Relaxed surfaces of CaC2N2S2 (C2/c)

Miller indices refer to the conventional cell with roughly a = 9.6 Å, b = 6.4 Å, c = 7.9 Å, beta = 90.8°. A slab's termination, or an adsorbate's site, needn't be the most stable one. Unless it was free, the lattice is the bulk crystal's, which may come from another functional.

A (100) slab (12 C, 6 Ca, 12 N and 12 S atoms), relaxed in r2SCAN+rVV10:
42
Lattice="6.3748 0 0 0 7.7039 0 0 0 28.5056" pbc="T T F"
S 2.848 1.201 7.463
S 3.527 5.053 7.463
C 4.165 0.633 8.184
C 2.209 4.485 8.184
N 5.172 0.225 8.673
N 1.203 4.077 8.673
Ca 0.619 1.737 9.465
Ca 5.756 5.589 9.465
N 5.022 3.231 10.002
N 1.352 7.083 10.002
C 4.06 2.859 10.571
C 2.315 6.711 10.571
S 2.769 2.336 11.399
S 3.605 6.188 11.399
S 6.005 1.139 12.308
S 0.37 4.991 12.308
C 0.879 0.532 13.139
C 5.496 4.384 13.139
N 1.813 0.114 13.726
N 4.562 3.966 13.726
Ca 3.742 1.656 14.253
Ca 2.632 5.508 14.253
N 1.813 3.199 14.78
N 4.562 7.051 14.78
C 0.879 2.781 15.367
C 5.496 6.632 15.367
S 6.005 2.174 16.198
S 0.37 6.025 16.198
S 2.769 0.977 17.106
S 3.605 4.829 17.106
C 4.06 0.454 17.935
C 2.315 4.306 17.935
N 5.022 0.081 18.504
N 1.352 3.933 18.504
Ca 0.619 1.575 19.041
Ca 5.756 5.427 19.041
N 5.172 3.087 19.833
N 1.203 6.939 19.833
C 4.165 2.68 20.321
C 2.209 6.532 20.321
S 2.848 2.111 21.042
S 3.527 5.963 21.042

A (201) slab (12 C, 6 Ca, 12 N and 12 S atoms), relaxed in r2SCAN+rVV10:
42
Lattice="6.3748 0 0 3.1874 9.1529 0 0 0 28.9933" pbc="T T F"
S 5.533 5.209 7.434
C 7.08 5.296 7.94
N 8.211 5.341 8.256
S 3.632 0.182 9.386
Ca 3.719 5.829 9.531
C 5.444 8.623 9.803
N 4.4 8.119 10.078
N 8.194 6.657 10.956
C 7.24 5.989 11.116
S 2.798 3.485 11.316
S 5.962 5.025 11.365
Ca 8.963 8.869 11.57
C 4.08 2.619 11.781
N 5.039 2.012 12.111
N 1.375 0.78 12.715
C 2.304 0.122 13.023
Ca 6.929 3.049 13.428
S 6.74 8.346 13.466
S 3.602 6.852 13.641
C 2.324 5.925 13.994
N 7.745 5.276 14.242
N 5.005 4.032 14.752
C 4.051 3.383 14.999
S 2.773 2.456 15.353
S 6.009 0.962 15.527
Ca 5.821 6.259 15.565
C 0.884 0.033 15.97
N 5 8.528 16.278
N 7.71 7.296 16.883
C 8.669 6.689 17.212
Ca 3.787 0.439 17.424
S 6.787 4.283 17.628
S 3.577 5.823 17.677
C 5.51 3.319 17.877
N 4.556 2.651 18.037
N 1.975 1.189 18.915
C 0.931 0.685 19.19
Ca 2.656 3.479 19.462
S 9.118 9.126 19.608
N 4.539 3.967 20.738
C 5.67 4.012 21.053
S 7.216 4.099 21.559

A (112) slab (16 C, 8 Ca, 16 N and 16 S atoms), relaxed in r2SCAN+rVV10:
56
Lattice="5.7619 0 0 1.1708 13.1849 0 0 0 26.3625" pbc="T T F"
S 3.156 2.542 7.549
C 3.043 4.176 7.596
N 3.015 5.347 7.638
S 1.226 9.455 7.745
N 5.895 13.036 7.915
C 4.848 12.705 8.324
Ca 0.555 1.477 8.546
C 5.619 9.311 8.582
S 5.949 6.329 8.879
Ca 3.013 7.33 8.948
S 3.366 12.279 8.874
C 5.996 4.762 9.242
N 4.606 9.203 9.194
N 6.011 3.622 9.556
N 5.484 0.864 10.765
S 3.496 5.285 11.013
N 2.169 8.42 10.981
C 6.604 12.893 10.985
Ca 3.7 10.389 11.282
S 6.569 11.302 11.267
C 1.134 8.268 11.525
S 2.567 2.029 11.743
C 2.101 5.152 11.818
Ca 5.395 3.041 11.939
C 2.539 0.477 12.226
S 5.471 8.113 12.271
N 1.079 5.033 12.394
N 3.664 12.542 12.59
N 3.029 9.772 13.772
N 4.443 4.096 13.968
S 5.812 1.016 14.091
C 2.982 8.652 14.137
Ca 5.888 6.088 14.424
C 3.42 3.977 14.545
S 2.955 7.1 14.619
C 4.388 0.862 14.837
S 5.885 11.012 15.095
Ca 2.992 11.925 15.081
S 2.026 3.844 15.349
N 3.352 0.709 15.382
C 5.851 9.421 15.377
N 5.8 8.265 15.598
N 5.273 5.508 16.807
C 5.287 4.368 17.12
N 2.086 13.111 17.169
Ca 2.508 1.799 17.414
S 5.335 2.8 17.484
S 3.326 10.035 17.488
Ca 4.966 7.652 17.817
C 6.835 13.003 17.78
C 1.844 9.609 18.038
N 6.559 9.278 18.447
S 5.467 12.859 18.617
N 2.506 3.783 18.724
C 2.478 4.953 18.766
S 2.365 6.587 18.814

A (001) slab (8 C, 4 Ca, 8 N and 8 S atoms), relaxed in r2SCAN+rVV10:
28
Lattice="5.7619 0 0 2.2355 5.3106 0 0 0 29.6631" pbc="T T F"
N 4.577 0.688 7.686
C 3.552 1.242 7.826
S 2.096 1.952 8.062
Ca 2.494 4.822 9.132
S 5.327 3.92 9.443
C 5.32 2.466 10.16
N 5.369 1.397 10.656
N 2.419 3.773 11.367
C 2.453 2.652 11.733
S 2.469 1.125 12.269
Ca 5.317 0.37 12.916
S 5.682 3.31 13.479
C 4.287 3.89 14.058
N 3.272 4.339 14.458
N 4.365 0.732 15.205
C 3.35 1.181 15.605
S 1.955 1.761 16.184
Ca 2.32 4.701 16.747
S 5.168 3.946 17.394
C 5.184 2.419 17.93
N 5.218 1.298 18.296
N 2.268 3.674 19.007
C 2.317 2.605 19.503
S 2.31 1.151 20.22
Ca 5.143 0.249 20.531
S 5.541 3.12 21.601
C 4.084 3.829 21.837
N 3.06 4.383 21.977

A (100) slab (20 C, 10 Ca, 20 N and 20 S atoms), relaxed in r2SCAN+rVV10 with the first 26 atoms held:
70
Lattice="6.3748 0 0 0 7.7039 0 0 0 38.104" pbc="T T F"
N 1.817 3.191 14.789
N 4.558 7.043 14.789
C 0.876 2.781 15.372
C 5.499 6.633 15.372
S 5.988 2.195 16.196
S 0.387 6.047 16.196
S 2.8 1.028 17.108
S 3.575 4.88 17.108
C 4.063 0.441 17.933
C 2.312 4.293 17.933
N 5.004 0.032 18.515
N 1.371 3.883 18.515
Ca 0.559 1.566 19.052
Ca 5.816 5.418 19.052
N 5.004 3.101 19.589
N 1.371 6.953 19.589
C 4.063 2.692 20.171
C 2.312 6.544 20.171
S 2.8 2.105 20.996
S 3.575 5.957 20.996
S 5.988 0.938 21.908
S 0.387 4.79 21.908
C 0.876 0.351 22.732
C 5.499 4.203 22.732
N 4.558 3.794 23.315
N 1.817 7.646 23.315
S 2.848 1.201 7.463
S 3.527 5.053 7.463
C 4.165 0.633 8.184
C 2.209 4.485 8.184
N 5.172 0.225 8.673
N 1.203 4.077 8.673
Ca 0.619 1.737 9.465
Ca 5.756 5.589 9.465
N 5.022 3.231 10.002
N 1.352 7.083 10.002
C 4.06 2.859 10.571
C 2.315 6.711 10.571
S 2.769 2.336 11.399
S 3.605 6.188 11.399
S 6.005 1.139 12.308
S 0.37 4.991 12.308
C 0.879 0.532 13.139
C 5.496 4.384 13.139
N 1.813 0.114 13.726
N 4.562 3.966 13.726
Ca 3.742 1.656 14.253
Ca 2.632 5.508 14.253
Ca 3.742 1.477 23.851
Ca 2.632 5.328 23.851
N 1.813 3.019 24.378
N 4.562 6.871 24.378
C 0.879 2.601 24.965
C 5.496 6.453 24.965
S 6.005 1.994 25.796
S 0.37 5.846 25.796
S 2.769 0.797 26.705
S 3.605 4.649 26.705
C 4.06 0.274 27.533
C 2.315 4.126 27.533
N 1.352 3.754 28.102
N 5.022 7.606 28.102
Ca 0.619 1.396 28.639
Ca 5.756 5.248 28.639
N 5.172 2.907 29.431
N 1.203 6.759 29.431
C 4.165 2.5 29.92
C 2.209 6.352 29.92
S 2.848 1.932 30.641
S 3.527 5.783 30.641
